Relaxed structures: P6/mmm TiB2(10-12) on P42/mnm MgSb2O6(001)

5 cells of TiB2(10-12) on 4 of MgSb2O6(001), with [4-2-2-3] along [110]; the film is strained by −2.8% and −4.4% in the plane and +0.7% along its normal. The learned potential PET-MAD placed the film on the substrate, for up to three pairs of terminations. DFT then relaxed up to 6 Å on each side of the interface, with the rest of the substrate held and the rest of the film rigid, and the same atoms of each slab alone.

The interface (80 B, 16 Mg, 96 O, 32 Sb and 40 Ti atoms), relaxed in r2SCAN+rVV10:
264
Lattice="4.6503 4.6503 0 -9.3006 9.3006 0 0 0 43.2" pbc="T T F"
O -1.277 3.37 6.595
O -3.37 5.928 6.598
O 1.28 5.928 6.598
O -5.927 8.02 6.595
O -1.277 8.02 6.595
O -8.02 10.578 6.598
O -3.37 10.578 6.598
O -5.927 12.67 6.595
Sb 0 0 7.034
Sb -4.65 4.65 7.034
Sb 0 4.65 7.034
Sb -4.65 9.3 7.034
Mg 2.325 2.324 8.209
Mg -2.326 6.974 8.209
Mg 2.324 6.974 8.209
Mg -2.326 11.624 8.209
O 0.914 3.735 8.51
O -0.915 5.564 8.51
O 3.736 5.564 8.51
O -3.736 8.385 8.51
O 0.914 8.385 8.51
O -5.565 10.214 8.51
O -0.915 10.214 8.51
O -3.736 13.035 8.51
O 1.405 1.403 10.007
O -1.405 3.246 10.006
O 3.245 3.246 10.006
Sb -4.649 4.649 10.046
Sb 0.001 4.649 10.046
O -3.246 6.054 10.007
O 1.405 6.054 10.007
O -6.056 7.896 10.006
O -1.405 7.896 10.006
Sb -9.299 9.299 10.046
Sb -4.649 9.299 10.046
O -3.246 10.704 10.007
O -0.921 0.924 11.511
Sb -2.325 2.325 11.505
Sb 2.326 2.325 11.505
O -3.727 3.727 11.512
O 0.923 3.727 11.512
O -5.571 5.574 11.511
O -0.921 5.574 11.511
Sb -6.975 6.975 11.505
Sb -2.325 6.975 11.505
O -8.377 8.378 11.512
O -3.727 8.378 11.512
O -5.571 10.225 11.511
Mg 0 0 13.074
O 1.437 1.437 13.074
O -1.437 3.213 13.074
O 3.213 3.213 13.074
Mg -4.65 4.65 13.074
Mg 0 4.65 13.074
O -3.213 6.087 13.074
O 1.437 6.087 13.074
O -6.087 7.864 13.074
O -1.437 7.864 13.074
Mg -4.65 9.301 13.074
O -3.213 10.737 13.074
Sb -2.325 2.325 14.625
Sb 2.325 2.325 14.625
Sb -6.975 6.975 14.625
Sb -2.325 6.975 14.625
O -0.921 0.921 14.66
O -3.729 3.729 14.66
O 0.921 3.729 14.66
O -5.571 5.571 14.66
O -0.921 5.571 14.66
O -8.38 8.38 14.66
O -3.729 8.38 14.66
O -5.571 10.221 14.66
O 1.404 1.404 16.116
O -1.404 3.246 16.116
O 3.246 3.246 16.116
O -3.246 6.055 16.116
O 1.404 6.055 16.116
O -6.055 7.896 16.116
O -1.404 7.896 16.116
O -3.246 10.705 16.116
Sb 0 0 16.151
Sb -4.65 4.65 16.151
Sb 0 4.65 16.151
Sb -4.65 9.301 16.151
O -0.888 0.888 17.701
Mg -2.325 2.325 17.701
Mg 2.325 2.325 17.701
O -3.762 3.762 17.701
O 0.888 3.762 17.701
O -5.539 5.539 17.701
O -0.888 5.539 17.701
Mg -6.975 6.975 17.701
Mg -2.325 6.975 17.701
O -8.412 8.412 17.701
O -3.762 8.412 17.701
O -5.539 10.189 17.701
Sb -4.644 9.319 19.229
Sb 0.001 9.295 19.233
Sb 0.004 0.009 19.256
O -1.393 3.18 19.317
O 3.235 3.263 19.319
Sb -0.029 4.616 19.269
O 1.399 6.003 19.306
O -3.244 6.053 19.268
O -6.067 7.939 19.291
O -1.409 7.915 19.257
O -7.878 10.688 19.31
O -3.199 10.681 19.299
O -3.668 3.742 20.683
Sb -2.313 6.969 20.738
O -3.735 8.376 20.709
O -5.535 10.265 20.75
Sb 2.311 2.345 20.812
O 0.858 3.68 20.796
O -0.934 5.544 20.77
O 3.74 5.535 20.801
O -5.467 5.669 20.764
Sb 2.298 6.901 20.804
Sb -6.939 6.981 20.764
O -3.737 12.972 20.753
O -1.319 8.074 22.024
Mg -4.584 9.308 22.216
Mg -4.342 4.737 22.262
O -7.845 10.637 22.269
O -1.656 3.224 22.381
O 1.404 5.929 22.354
O -3.051 6.271 22.439
O -6.011 7.907 22.382
O -3.212 10.768 22.367
Mg -4.612 13.84 22.36
O 3.11 3.24 22.45
Mg -0.066 4.458 22.5
Sb -1.575 7.252 23.775
O 0.413 8.168 23.828
Sb -7.034 7.146 23.914
Sb 1.983 7.026 23.968
O -8.251 8.646 24.034
Sb -7.055 11.399 23.992
O -0.811 5.468 24.104
O 0.42 2.873 24.25
O 3.683 5.168 25.625
O -3.811 8.871 25.558
O -2.927 6.036 25.708
O -4.735 11.592 25.685
Ti -0.283 2.282 26.008
Ti -1.286 5.111 26.046
Ti -4.139 13.364 26.106
Ti -2.393 7.812 26.295
Ti -3.277 10.535 26.321
B 0.831 5.771 26.718
B -0.141 8.509 26.723
B -6.654 9.45 26.732
B 1.783 2.968 26.764
B -5.706 6.663 26.771
B -0.338 6.908 27.035
B -7.75 10.646 27.037
B 0.652 4.153 27.075
B -6.834 7.838 27.052
B -1.25 9.698 27.056
Ti 2.719 4.851 27.43
Ti -3.815 5.725 27.484
Ti -4.758 8.531 27.535
Ti -5.67 11.333 27.52
Ti -2.924 2.953 27.586
B -0.762 3.674 27.928
B 0.209 0.896 28.046
B -1.664 6.461 28.084
B -2.602 9.245 28.095
B -3.521 12.052 28.092
B -0.973 2.049 28.416
B -1.913 4.83 28.432
B -4.707 13.213 28.436
B -2.858 7.606 28.489
B -3.785 10.414 28.494
Ti 1.129 2.76 28.967
Ti 0.204 5.53 28.973
Ti -6.316 6.467 29.004
Ti -0.737 8.318 29.006
Ti -7.237 9.261 28.994
B 3.249 3.463 29.398
B -3.263 4.382 29.399
B 2.328 6.243 29.383
B -4.206 7.163 29.422
B -5.132 9.961 29.426
B 2.109 4.628 29.86
B -4.408 5.545 29.881
B 1.176 7.407 29.864
B -5.344 8.339 29.881
B -6.27 11.141 29.87
Ti -0.433 0.681 30.343
Ti -1.362 3.467 30.315
Ti -4.162 11.841 30.346
Ti -2.296 6.249 30.352
Ti -3.229 9.04 30.351
B 0.759 4.175 30.803
B -0.168 6.959 30.814
B -6.685 7.893 30.826
B -1.103 9.749 30.825
B -7.615 10.69 30.813
B 0.539 2.553 31.258
B -0.389 5.338 31.259
B -1.319 8.127 31.267
B -7.833 9.065 31.259
B -2.253 10.92 31.266
Ti 2.656 3.255 31.738
Ti -3.855 4.186 31.738
Ti 1.726 6.046 31.738
Ti -4.785 6.976 31.738
Ti -5.715 9.766 31.738
B -0.81 2.101 32.192
B -1.74 4.891 32.192
B -2.67 7.681 32.192
B -3.6 10.471 32.192
B -4.53 13.261 32.192
B -1.951 3.27 32.651
B 3.629 5.13 32.651
B -2.881 6.06 32.651
B -3.811 8.851 32.651
B -4.741 11.641 32.651
Ti 1.091 1.184 33.115
Ti 0.161 3.974 33.115
Ti -0.769 6.764 33.115
Ti -7.28 7.694 33.115
Ti -1.699 9.554 33.115
B 2.277 4.68 33.578
B -4.233 5.61 33.578
B 1.347 7.47 33.578
B -5.163 8.4 33.578
B -6.094 11.19 33.578
B 2.054 3.055 34.028
B 1.124 5.846 34.028
B -5.386 6.776 34.028
B 0.194 8.636 34.028
B -6.316 9.566 34.028
Ti -1.382 1.908 34.474
Ti -2.312 4.698 34.474
Ti -3.242 7.489 34.474
Ti -4.172 10.279 34.474
Ti -5.102 13.069 34.474
B 0.703 2.605 34.991
B -0.227 5.395 34.991
B -1.157 8.185 34.991
B -7.667 9.115 34.991
B -2.087 10.975 34.991
B 0.496 0.985 35.452
B -0.434 3.775 35.452
B -1.364 6.565 35.452
B -2.294 9.355 35.452
B -3.224 12.146 35.452
Ti 1.712 4.49 35.886
Ti -4.799 5.42 35.886
Ti 0.782 7.28 35.886
Ti -5.729 8.21 35.886
Ti -6.659 11.001 35.886
B -1.809 3.317 36.351
B 3.771 5.177 36.351
B -2.739 6.107 36.351
B -3.669 8.897 36.351
B -4.599 11.687 36.351
B 3.503 3.536 36.629
B -3.007 4.467 36.629
B 2.573 6.327 36.629
B -3.937 7.257 36.629
B -4.867 10.047 36.629

The strained slab of P6/mmm TiB2(10-12) alone (80 B and 40 Ti atoms), relaxed in r2SCAN+rVV10:
120
Lattice="4.6503 4.6503 0 -9.3006 9.3006 0 0 0 24" pbc="T T F"
Ti -0.455 2.214 6.833
Ti -1.385 5.004 6.833
Ti -2.315 7.795 6.833
Ti -3.245 10.585 6.833
Ti -4.175 13.375 6.833
B 1.748 2.949 7.214
B 0.818 5.739 7.214
B -5.693 6.67 7.214
B -0.113 8.53 7.214
B -6.623 9.46 7.214
B 0.6 4.117 7.49
B -0.33 6.907 7.49
B -6.841 7.837 7.49
B -1.26 9.697 7.49
B -7.771 10.627 7.49
Ti -2.912 2.946 8.151
Ti 2.668 4.806 8.151
Ti -3.842 5.737 8.151
Ti -4.772 8.527 8.151
Ti -5.702 11.317 8.151
B 0.166 0.872 8.545
B -0.764 3.662 8.545
B -1.694 6.452 8.545
B -2.624 9.242 8.545
B -3.554 12.032 8.545
B -0.99 2.036 9.023
B -1.92 4.826 9.023
B -2.85 7.616 9.023
B -3.78 10.407 9.023
B -4.71 13.197 9.023
Ti 1.124 2.741 9.51
Ti 0.194 5.532 9.51
Ti -6.316 6.462 9.51
Ti -0.736 8.322 9.51
Ti -7.246 9.252 9.51
B 3.241 3.446 9.973
B -3.269 4.377 9.973
B 2.311 6.237 9.973
B -4.199 7.167 9.973
B -5.13 9.957 9.973
B 2.096 4.615 10.429
B -4.414 5.545 10.429
B 1.166 7.405 10.429
B -5.344 8.335 10.429
B -6.274 11.126 10.429
Ti -0.432 0.672 10.88
Ti -1.362 3.462 10.88
Ti -2.292 6.253 10.88
Ti -3.222 9.043 10.88
Ti -4.152 11.833 10.88
B 0.753 4.167 11.359
B -0.177 6.957 11.359
B -6.687 7.888 11.359
B -1.107 9.748 11.359
B -7.617 10.678 11.359
B 0.54 2.546 11.809
B -0.39 5.337 11.809
B -1.321 8.127 11.809
B -7.831 9.057 11.809
B -2.251 10.917 11.809
Ti 2.657 3.252 12.287
Ti -3.853 4.182 12.287
Ti 1.727 6.042 12.287
Ti -4.783 6.972 12.287
Ti -5.714 9.762 12.287
B -0.809 2.097 12.741
B -1.739 4.887 12.741
B -2.669 7.677 12.741
B -3.599 10.467 12.741
B -4.529 13.258 12.741
B -1.95 3.267 13.2
B 3.631 5.127 13.2
B -2.88 6.057 13.2
B -3.81 8.847 13.2
B -4.74 11.637 13.2
Ti 1.092 1.18 13.664
Ti 0.162 3.97 13.664
Ti -0.768 6.76 13.664
Ti -7.278 7.69 13.664
Ti -1.698 9.551 13.664
B 2.278 4.676 14.127
B -4.232 5.606 14.127
B 1.348 7.466 14.127
B -5.162 8.396 14.127
B -6.092 11.187 14.127
B 2.056 3.052 14.576
B 1.125 5.842 14.576
B -5.385 6.772 14.576
B 0.196 8.632 14.576
B -6.315 9.562 14.576
Ti -1.38 1.904 15.022
Ti -2.31 4.695 15.022
Ti -3.24 7.485 15.022
Ti -4.17 10.275 15.022
Ti -5.101 13.065 15.022
B 0.705 2.601 15.54
B -0.225 5.391 15.54
B -1.155 8.181 15.54
B -7.666 9.111 15.54
B -2.085 10.972 15.54
B 0.497 0.981 16.001
B -0.433 3.771 16.001
B -1.363 6.561 16.001
B -2.293 9.352 16.001
B -3.223 12.142 16.001
Ti 1.713 4.486 16.435
Ti -4.797 5.416 16.435
Ti 0.783 7.277 16.435
Ti -5.728 8.207 16.435
Ti -6.658 10.997 16.435
B -1.808 3.313 16.9
B 3.773 5.173 16.9
B -2.738 6.103 16.9
B -3.668 8.893 16.9
B -4.598 11.684 16.9
B 3.505 3.533 17.178
B -3.006 4.463 17.178
B 2.575 6.323 17.178
B -3.936 7.253 17.178
B -4.866 10.043 17.178

The interface (80 B, 16 Mg, 96 O, 32 Sb and 40 Ti atoms), relaxed in r2SCAN+rVV10:
264
Lattice="4.6503 4.6503 0 -9.3006 9.3006 0 0 0 43.2" pbc="T T F"
O -1.277 3.37 6.874
O -3.37 5.928 6.878
O 1.28 5.928 6.878
O -5.927 8.02 6.874
O -1.277 8.02 6.874
O -8.02 10.578 6.878
O -3.37 10.578 6.878
O -5.927 12.67 6.874
Sb 0 0 7.314
Sb -4.65 4.65 7.314
Sb 0 4.65 7.314
Sb -4.65 9.3 7.314
Mg 2.325 2.324 8.488
Mg -2.326 6.974 8.488
Mg 2.324 6.974 8.488
Mg -2.326 11.624 8.488
O 0.914 3.735 8.79
O -0.915 5.564 8.79
O 3.736 5.564 8.79
O -3.736 8.385 8.79
O 0.914 8.385 8.79
O -5.565 10.214 8.79
O -0.915 10.214 8.79
O -3.736 13.035 8.79
O 1.405 1.403 10.287
O -1.405 3.246 10.286
O 3.245 3.246 10.286
Sb -4.649 4.649 10.326
Sb 0.001 4.649 10.326
O -3.246 6.054 10.287
O 1.405 6.054 10.287
O -6.056 7.896 10.286
O -1.405 7.896 10.286
Sb -9.299 9.299 10.326
Sb -4.649 9.299 10.326
O -3.246 10.704 10.287
O -0.921 0.924 11.791
Sb -2.325 2.325 11.785
Sb 2.326 2.325 11.785
O -3.727 3.727 11.792
O 0.923 3.727 11.792
O -5.571 5.574 11.791
O -0.921 5.574 11.791
Sb -6.975 6.975 11.785
Sb -2.325 6.975 11.785
O -8.377 8.378 11.792
O -3.727 8.378 11.792
O -5.571 10.225 11.791
Mg 0 0 13.354
O 1.437 1.437 13.354
O -1.437 3.213 13.354
O 3.213 3.213 13.354
Mg -4.65 4.65 13.354
Mg 0 4.65 13.354
O -3.213 6.087 13.354
O 1.437 6.087 13.354
O -6.087 7.864 13.354
O -1.437 7.864 13.354
Mg -4.65 9.301 13.354
O -3.213 10.737 13.354
O -0.921 0.921 14.94
Sb -2.325 2.325 14.905
Sb 2.325 2.325 14.905
O -3.729 3.729 14.94
O 0.921 3.729 14.94
O -5.571 5.571 14.94
O -0.921 5.571 14.94
Sb -6.975 6.975 14.905
Sb -2.325 6.975 14.905
O -8.38 8.38 14.94
O -3.729 8.38 14.94
O -5.571 10.221 14.94
Sb 0 0 16.431
O 1.404 1.404 16.395
O -1.404 3.246 16.395
O 3.246 3.246 16.395
Sb -4.65 4.65 16.431
Sb 0 4.65 16.431
O -3.246 6.055 16.395
O 1.404 6.055 16.395
O -6.055 7.896 16.395
O -1.404 7.896 16.395
Sb -4.65 9.301 16.431
O -3.246 10.705 16.395
O -0.888 0.888 17.981
Mg -2.325 2.325 17.981
Mg 2.325 2.325 17.981
O -3.762 3.762 17.981
O 0.888 3.762 17.981
O -5.539 5.539 17.981
O -0.888 5.539 17.981
Mg -6.975 6.975 17.981
Mg -2.325 6.975 17.981
O -8.412 8.412 17.981
O -3.762 8.412 17.981
O -5.539 10.189 17.981
O 1.342 1.405 19.513
O -1.385 3.245 19.539
Sb 4.622 4.623 19.53
Sb -4.623 4.697 19.548
Sb -0.006 4.661 19.519
O 1.365 6.094 19.538
Sb -4.649 9.262 19.538
O -6.056 12.514 19.515
O -3.234 6.114 19.613
O -6.036 7.841 19.589
O -1.387 7.955 19.59
O -3.23 10.655 19.591
Sb -2.316 2.317 20.99
Sb 2.282 2.289 20.97
O -3.636 3.8 21.036
O 0.952 3.786 20.997
O 3.676 5.522 21.021
O -0.908 5.61 21.028
O -5.65 10.16 20.964
O -3.723 13.015 21.008
O -5.515 5.61 21.117
Sb -2.286 7.063 21.104
O -3.759 8.388 21.12
Sb -2.347 11.599 21.082
O -6.055 12.432 22.405
O 1.33 1.389 22.48
O -1.258 3.173 22.473
Mg 0.035 4.732 22.603
O 1.442 6.208 22.614
O -1.227 7.93 22.58
O -3.337 10.729 22.604
Mg -4.448 4.726 22.688
O -6.222 7.875 22.697
Mg -4.948 9.489 22.687
Mg -4.617 13.777 22.722
O -3.005 6.16 22.757
Sb 1.863 2.721 23.931
Sb -1.898 2.218 24.046
Sb -1.749 6.821 24.241
O 3.134 4.9 24.294
O -5.918 10.627 24.309
Sb -2.488 11.6 24.261
O -0.825 5.057 24.478
O -8.392 8.438 24.58
O -4.095 4.706 24.792
O -0.029 2.072 24.899
O -5.116 7.405 24.959
O -3.19 8.827 25.292
B 2.855 4.636 25.674
B -4.486 8.457 25.719
B -5.716 10.933 25.654
B -3.511 5.617 25.78
B -2.593 2.776 25.945
B -3.774 3.939 26.08
B 2.865 3.054 26.278
B -4.679 6.773 26.262
Ti -1.42 4.693 26.414
B 1.934 5.849 26.43
B -5.43 9.553 26.532
Ti -4.213 13.064 26.503
Ti -0.548 1.926 26.744
Ti -2.508 7.488 26.746
Ti -3.353 10.233 26.759
B -0.379 8.163 27.209
B 1.53 2.595 27.255
B 0.572 5.371 27.269
B -5.936 6.299 27.296
B -6.842 9.103 27.266
B -0.588 6.533 27.621
B -7.084 7.477 27.636
B 0.36 3.757 27.674
B -1.49 9.328 27.688
B -8.001 10.262 27.652
Ti 2.489 4.454 28.089
Ti -4.044 5.363 28.08
Ti -5.884 10.978 28.125
Ti 1.513 7.232 28.155
Ti -4.969 8.164 28.182
B -0.052 0.512 28.572
B -0.994 3.31 28.584
B -1.926 6.073 28.554
B -2.857 8.881 28.591
B -3.784 11.687 28.573
B -1.2 1.684 29.042
B -2.144 4.463 29.02
B -3.066 7.244 29.036
B -4.917 12.85 29.032
B -3.987 10.062 29.063
Ti 0.909 2.386 29.515
Ti -0.026 5.171 29.524
Ti -0.957 7.956 29.496
Ti -7.462 8.902 29.515
Ti -1.889 10.756 29.515
B 3.031 3.098 29.968
B -3.487 4.018 29.974
B 2.096 5.88 29.971
B -4.415 6.803 29.978
B -5.345 9.606 29.981
B 1.882 4.261 30.43
B -4.631 5.183 30.426
B 0.95 7.048 30.436
B -5.556 7.979 30.444
B -6.49 10.777 30.436
Ti -1.591 3.105 30.897
Ti 3.996 4.962 30.905
Ti -2.517 5.888 30.887
Ti -3.447 8.681 30.906
Ti -4.375 11.48 30.899
B 0.535 3.811 31.373
B -0.395 6.601 31.373
B -6.905 7.531 31.373
B -1.325 9.391 31.373
B -7.835 10.321 31.373
B 0.324 2.19 31.821
B -0.607 4.98 31.821
B -1.537 7.77 31.821
B -8.047 8.7 31.821
B -2.467 10.56 31.821
Ti 2.429 2.892 32.301
Ti 1.499 5.682 32.301
Ti -5.012 6.612 32.301
Ti 0.569 8.472 32.301
Ti -5.942 9.402 32.301
B -1.026 1.741 32.743
B -1.956 4.531 32.743
B -2.886 7.321 32.743
B -3.816 10.111 32.743
B -4.746 12.901 32.743
B -2.175 2.908 33.189
B 3.406 4.768 33.189
B -3.105 5.698 33.189
B -4.035 8.488 33.189
B -4.965 11.278 33.189
Ti -0.05 3.615 33.653
Ti -0.98 6.405 33.653
Ti -1.91 9.195 33.653
Ti -8.421 10.125 33.653
Ti -2.84 11.986 33.653
B 2.06 4.319 34.153
B -4.45 5.249 34.153
B 1.13 7.109 34.153
B -5.38 8.04 34.153
B -6.31 10.83 34.153
B 1.837 2.695 34.628
B 0.907 5.485 34.628
B -5.603 6.415 34.628
B -0.023 8.275 34.628
B -6.533 9.206 34.628
Ti -2.505 4.347 35.014
Ti 3.075 6.207 35.014
Ti -3.435 7.137 35.014
Ti -4.365 9.927 35.014
Ti -5.295 12.717 35.014
B 0.484 2.244 35.706
B -0.446 5.034 35.706
B -1.376 7.824 35.706
B -7.886 8.754 35.706
B -2.306 10.614 35.706
B 0.247 0.614 35.963
B -0.683 3.405 35.963
B -1.613 6.195 35.963
B -2.543 8.985 35.963
B -3.473 11.775 35.963
Ti 1.558 4.154 36.374
Ti -4.952 5.084 36.374
Ti 0.628 6.944 36.374
Ti -5.882 7.874 36.374
Ti -6.812 10.665 36.374

The strained slab of P6/mmm TiB2(10-12) alone (80 B and 40 Ti atoms), relaxed in r2SCAN+rVV10:
120
Lattice="4.6503 4.6503 0 -9.3006 9.3006 0 0 0 24" pbc="T T F"
B -2.454 2.843 6.816
B 3.127 4.703 6.816
B -3.384 5.633 6.816
B -4.314 8.424 6.816
B -5.244 11.214 6.816
B 2.89 3.075 7.13
B -3.62 4.005 7.13
B 1.96 5.865 7.13
B -4.55 6.795 7.13
B -5.48 9.585 7.13
Ti -0.634 1.899 7.531
Ti -1.564 4.689 7.53
Ti -2.494 7.48 7.53
Ti -3.424 10.27 7.53
Ti -4.354 13.06 7.53
B 1.494 2.608 7.976
B 0.564 5.398 7.976
B -5.946 6.328 7.976
B -0.366 8.188 7.976
B -6.876 9.118 7.976
B 0.354 3.779 8.426
B -0.577 6.569 8.426
B -7.087 7.499 8.426
B -1.507 9.359 8.426
B -8.017 10.289 8.426
Ti 2.441 4.474 8.956
Ti -4.07 5.404 8.956
Ti 1.511 7.264 8.956
Ti -5 8.194 8.956
Ti -5.93 10.985 8.956
B -0.066 0.538 9.38
B -0.996 3.328 9.38
B -1.926 6.119 9.38
B -2.856 8.909 9.38
B -3.786 11.699 9.38
B -1.217 1.705 9.844
B -2.147 4.495 9.844
B -3.077 7.285 9.844
B -4.007 10.075 9.844
B -4.937 12.865 9.844
Ti 0.893 2.408 10.31
Ti -0.037 5.198 10.31
Ti -0.967 7.988 10.31
Ti -7.477 8.918 10.31
Ti -1.897 10.778 10.31
B 3.011 3.114 10.781
B -3.499 4.044 10.781
B 2.081 5.904 10.781
B -4.429 6.834 10.781
B -5.359 9.624 10.781
B 1.868 4.283 11.238
B -4.642 5.213 11.238
B 0.938 7.073 11.238
B -5.572 8.003 11.238
B -6.503 10.794 11.238
Ti -1.596 3.129 11.7
Ti 3.985 4.989 11.7
Ti -2.526 5.919 11.7
Ti -3.456 8.709 11.7
Ti -4.386 11.499 11.7
B 0.522 3.834 12.175
B -0.408 6.625 12.175
B -6.918 7.555 12.175
B -1.338 9.415 12.175
B -7.848 10.345 12.175
B 0.311 2.214 12.624
B -0.62 5.004 12.624
B -1.55 7.794 12.624
B -8.06 8.724 12.624
B -2.48 10.584 12.624
Ti 2.416 2.916 13.104
Ti 1.486 5.706 13.104
Ti -5.025 6.636 13.104
Ti 0.556 8.496 13.104
Ti -5.955 9.426 13.104
B -1.039 1.765 13.546
B -1.969 4.555 13.546
B -2.899 7.345 13.546
B -3.829 10.135 13.546
B -4.759 12.925 13.546
B -2.188 2.932 13.991
B 3.393 4.792 13.991
B -3.118 5.722 13.991
B -4.048 8.512 13.991
B -4.978 11.302 13.991
Ti -0.063 3.639 14.456
Ti -0.993 6.429 14.456
Ti -1.923 9.219 14.456
Ti -8.434 10.149 14.456
Ti -2.853 12.009 14.456
B 2.047 4.343 14.955
B -4.463 5.273 14.955
B 1.117 7.133 14.955
B -5.393 8.063 14.955
B -6.323 10.854 14.955
B 1.824 2.719 15.43
B 0.894 5.509 15.43
B -5.616 6.439 15.43
B -0.036 8.299 15.43
B -6.546 9.229 15.43
Ti -2.518 4.371 15.817
Ti 3.062 6.231 15.817
Ti -3.448 7.161 15.817
Ti -4.378 9.951 15.817
Ti -5.308 12.741 15.817
B 0.471 2.268 16.508
B -0.459 5.058 16.508
B -1.389 7.848 16.508
B -7.899 8.778 16.508
B -2.319 10.638 16.508
B 0.234 0.638 16.765
B -0.696 3.428 16.765
B -1.626 6.218 16.765
B -2.556 9.009 16.765
B -3.486 11.799 16.765
Ti 1.545 4.178 17.177
Ti -4.965 5.108 17.177
Ti 0.615 6.968 17.177
Ti -5.895 7.898 17.177
Ti -6.825 10.688 17.177
